Relaxed structures: P63/mmc NbSe2(0001) on P-3m1 Ta2C(0001)

3 cells of NbSe2(0001) on 4 of Ta2C(0001), with [01-10] along [11-20]; the film is strained by +3.4% and +3.4% in the plane and −2.4% along its normal. The learned potential PET-MAD placed the film on the substrate, for up to three pairs of terminations. DFT then relaxed up to 6 Å on each side of the interface, with the rest of the substrate held and the rest of the film rigid, and the same atoms of each slab alone.

The interface (12 C, 6 Nb, 12 Se and 24 Ta atoms), relaxed in r2SCAN+rVV10:
54
Lattice="6.2052 0 0 -3.1026 5.3739 0 0 0 38.4" pbc="T T F"
Ta 1.552 0.9 7.24
Ta 4.655 0.9 7.24
Ta 0.001 3.587 7.24
Ta 3.104 3.587 7.24
C 0.005 0.004 8.507
C 3.107 0.004 8.507
C -1.547 2.691 8.507
C 1.556 2.691 8.507
Ta 0.005 1.795 9.753
Ta 3.108 1.795 9.753
Ta -1.546 4.482 9.753
Ta 1.556 4.482 9.753
Ta 1.551 0.896 12.168
Ta 4.654 0.896 12.168
Ta 0 3.583 12.168
Ta 3.103 3.583 12.168
C 0 0 13.42
C 3.103 0 13.42
C -1.551 2.687 13.42
C 1.551 2.687 13.42
Ta 0 1.791 14.673
Ta 3.103 1.791 14.673
Ta -1.551 4.478 14.673
Ta 1.551 4.478 14.673
Ta 1.55 0.902 17.119
Ta 4.65 0.897 17.108
Ta 0.003 3.581 17.123
Ta 3.095 3.58 17.12
C 3.096 0.012 18.358
C -1.542 2.685 18.356
C 1.548 2.687 18.36
C 3.09 5.368 18.356
Ta -1.558 4.481 19.544
Ta 0.008 1.771 19.608
Ta 3.107 1.819 19.608
Ta 1.521 4.481 19.611
Se 4.652 0.891 21.727
Se 1.542 2.687 21.75
Se -1.555 4.48 22.058
Nb 0.503 0.932 23.539
Nb 3.59 2.659 23.538
Nb 0.548 4.472 23.54
Se 4.651 0.9 25.115
Se 1.549 2.691 25.128
Se -1.555 4.481 25.156
Se 2.582 0.901 28.057
Se -0.521 2.693 28.057
Se 2.582 4.484 28.057
Nb 0.516 0.902 29.661
Nb 3.619 2.694 29.661
Nb 0.516 4.485 29.661
Se 2.584 0.9 31.285
Se -0.519 2.691 31.285
Se 2.584 4.483 31.285

The strained slab of P63/mmc NbSe2(0001) alone (6 Nb and 12 Se atoms), relaxed in r2SCAN+rVV10:
18
Lattice="6.2052 0 0 -3.1026 5.3739 0 0 0 22.4" pbc="T T F"
Se 4.659 0.909 6.447
Se 1.558 2.7 6.448
Se -1.546 4.493 6.447
Nb 0.522 0.908 8.085
Nb 3.626 2.7 8.085
Nb 0.522 4.491 8.085
Se 4.659 0.909 9.702
Se 1.558 2.701 9.702
Se -1.545 4.493 9.703
Se 2.565 0.885 12.651
Se -0.538 2.676 12.651
Se 2.565 4.467 12.651
Nb 0.499 0.886 14.255
Nb 3.601 2.677 14.255
Nb 0.499 4.468 14.255
Se 2.566 0.883 15.879
Se -0.536 2.675 15.879
Se 2.566 4.466 15.879
